Relaxed surfaces of YAu8Al4 (I4/mmm)

Miller indices refer to the conventional cell with roughly a = 9.2 Å, c = 5.6 Å. A slab's termination, or an adsorbate's site, needn't be the most stable one. Unless it was free, the lattice is the bulk crystal's, which may come from another functional.

A (100) slab (8 Al, 16 Au and 2 Y atoms), relaxed in RPBE with the first 13 atoms held:
26
Lattice="5.6376 0 0 0 9.2602 0 0 0 22.8995" pbc="T T F"
Au 2.819 4.63 6.517
Au 0 0 6.555
Au 2.819 0 6.682
Al 1.409 2.258 7.065
Al 4.229 2.258 7.065
Au 0 4.63 7.103
Al 1.409 7.002 7.065
Al 4.229 7.002 7.065
Au 2.819 1.661 9.369
Au 0 2.594 9.369
Y 2.819 4.63 9.369
Au 0 6.666 9.369
Au 2.819 7.6 9.369
Au 0 0 11.281
Au 0 4.63 11.419
Al 1.417 2.33 11.741
Al 4.221 2.33 11.741
Al 1.417 6.93 11.741
Al 4.221 6.93 11.741
Au 2.819 0 11.792
Au 2.819 4.63 12.293
Au 0 2.849 14.003
Au 0 6.411 14.003
Y 0 0 14.096
Au 2.819 1.916 14.061
Au 2.819 7.344 14.061

A (100) slab with C added as an adsorbate (8 Al, 16 Au, 1 C and 2 Y atoms), relaxed in RPBE with the first 13 atoms held:
27
Lattice="5.6376 0 0 0 9.2602 0 0 0 22.8995" pbc="T T F"
Au 2.819 4.63 6.517
Au 0 0 6.555
Au 2.819 0 6.682
Al 1.409 2.258 7.065
Al 4.229 2.258 7.065
Au 0 4.63 7.103
Al 1.409 7.002 7.065
Al 4.229 7.002 7.065
Au 2.819 1.661 9.369
Au 0 2.594 9.369
Y 2.819 4.63 9.369
Au 0 6.666 9.369
Au 2.819 7.6 9.369
Au 0.035 4.63 11.323
Au 5.589 0 11.497
Au 2.767 0 11.677
Al 4.193 2.334 11.727
Al 4.193 6.926 11.727
Al 1.395 2.345 11.825
Al 1.395 6.915 11.825
Au 2.844 4.63 12.384
Au 5.496 2.97 13.924
Au 5.496 6.29 13.924
Au 2.827 1.781 14.073
Au 2.827 7.479 14.073
Y 0.051 0 14.438
C 2.361 0 14.971

A (100) slab with C added as an adsorbate (8 Al, 16 Au, 1 C and 2 Y atoms), relaxed in RPBE with the first 13 atoms held:
27
Lattice="5.6376 0 0 0 9.2602 0 0 0 22.8995" pbc="T T F"
Au 2.819 4.63 6.517
Au 0 0 6.555
Au 2.819 0 6.682
Al 1.409 2.258 7.065
Al 4.229 2.258 7.065
Au 0 4.63 7.103
Al 1.409 7.002 7.065
Al 4.229 7.002 7.065
Au 2.819 1.661 9.369
Au 0 2.594 9.369
Y 2.819 4.63 9.369
Au 0 6.666 9.369
Au 2.819 7.6 9.369
Au 0 4.63 11.324
Au 0 0 11.543
Au 2.819 0 11.671
Al 1.417 2.339 11.767
Al 4.22 2.339 11.767
Al 1.417 6.921 11.767
Al 4.22 6.921 11.767
Au 2.819 4.63 12.371
Au 0 2.946 13.931
Au 0 6.314 13.931
Au 2.819 1.814 14.035
Au 2.819 7.447 14.035
Y 0 0 14.478
C 2.819 0 14.988

A (100) slab (8 Al, 16 Au and 2 Y atoms), relaxed in RPBE with the first 13 atoms held:
26
Lattice="5.6376 0 0 0 9.2602 0 0 0 22.8995" pbc="T T F"
Au 2.819 4.63 6.517
Au 0 0 6.555
Au 2.819 0 6.682
Al 1.409 2.258 7.065
Al 4.229 2.258 7.065
Au 0 4.63 7.103
Al 1.409 7.002 7.065
Al 4.229 7.002 7.065
Au 2.819 1.661 9.369
Au 0 2.594 9.369
Y 2.819 4.63 9.369
Au 0 6.666 9.369
Au 2.819 7.6 9.369
Au 5.632 0 11.383
Au 0.026 4.63 11.399
Au 2.813 0 11.699
Al 1.418 2.333 11.828
Al 4.211 2.332 11.773
Al 1.418 6.927 11.828
Al 4.211 6.928 11.773
Au 2.839 4.63 12.274
Au 5.572 2.872 14.009
Au 5.572 6.388 14.009
Y 5.607 0 14.228
Au 2.769 1.621 14.179
Au 2.769 7.639 14.179

A (100) slab with O added as an adsorbate (8 Al, 16 Au, 1 O and 2 Y atoms), relaxed in RPBE with the first 13 atoms held:
27
Lattice="5.6376 0 0 0 9.2602 0 0 0 22.8995" pbc="T T F"
Au 2.819 2.092 6.398
Au 0 2.838 6.417
Au 0 6.422 6.417
Au 2.819 7.168 6.398
Y 0 0 6.519
Au 2.819 4.63 8.109
Au 2.819 0 8.436
Al 1.409 2.315 8.715
Al 4.228 2.315 8.715
Al 1.409 6.945 8.715
Al 4.228 6.945 8.715
Au 0 4.63 8.994
Au 0 0 9.369
Au 2.821 1.643 11.042
Au 0 2.547 11
Y 2.82 4.623 11.005
Au 2.813 7.559 11.05
Au 5.63 6.629 11.151
Au 0.01 4.498 13.065
Al 1.451 2.296 13.331
Al 4.193 2.297 13.331
Al 1.411 6.875 13.507
Al 4.221 6.873 13.509
Au 2.824 9.144 13.492
Au 2.825 4.595 13.919
Au 0.004 0.448 14.162
O 5.635 7.356 14.506

A (100) slab with O added as an adsorbate (8 Al, 16 Au, 1 O and 2 Y atoms), relaxed in RPBE with the first 13 atoms held:
27
Lattice="5.6376 0 0 0 9.2602 0 0 0 22.8995" pbc="T T F"
Au 2.819 2.092 6.398
Au 0 2.838 6.417
Au 0 6.422 6.417
Au 2.819 7.168 6.398
Y 0 0 6.519
Au 2.819 4.63 8.109
Au 2.819 0 8.436
Al 1.409 2.315 8.715
Al 4.228 2.315 8.715
Al 1.409 6.945 8.715
Al 4.228 6.945 8.715
Au 0 4.63 8.994
Au 0 0 9.369
Y 2.819 4.638 11.002
Au 2.819 7.59 10.951
Au 0 2.586 11.098
Au 0 6.58 11.059
Au 2.819 1.725 11.175
Au 0 4.527 13.272
Al 1.348 6.999 13.287
Al 4.29 6.999 13.287
Al 1.387 2.224 13.519
Al 4.25 2.224 13.519
Au 2.819 9.09 13.518
Au 0 0.014 13.827
Au 2.819 5.058 13.984
O 2.819 2.717 14.487

A (100) slab (8 Al, 16 Au and 2 Y atoms), relaxed in RPBE with the first 13 atoms held:
26
Lattice="5.6376 0 0 0 9.2602 0 0 0 22.8995" pbc="T T F"
Au 2.819 2.092 6.398
Au 0 2.838 6.417
Au 0 6.422 6.417
Au 2.819 7.168 6.398
Y 0 0 6.519
Au 2.819 4.63 8.109
Au 2.819 0 8.436
Al 1.409 2.315 8.715
Al 4.228 2.315 8.715
Al 1.409 6.945 8.715
Al 4.228 6.945 8.715
Au 0 4.63 8.994
Au 0 0 9.369
Au 2.819 1.665 11.038
Y 2.818 4.622 11.01
Au 2.819 7.575 11.037
Au 0 2.667 11.108
Au 0 6.59 11.112
Al 1.416 2.245 13.36
Al 4.222 2.245 13.36
Au 0.001 4.621 13.418
Al 1.416 6.99 13.366
Al 4.222 6.99 13.366
Au 2.819 9.245 13.752
Au 2.819 4.613 13.897
Au 0 9.251 13.879
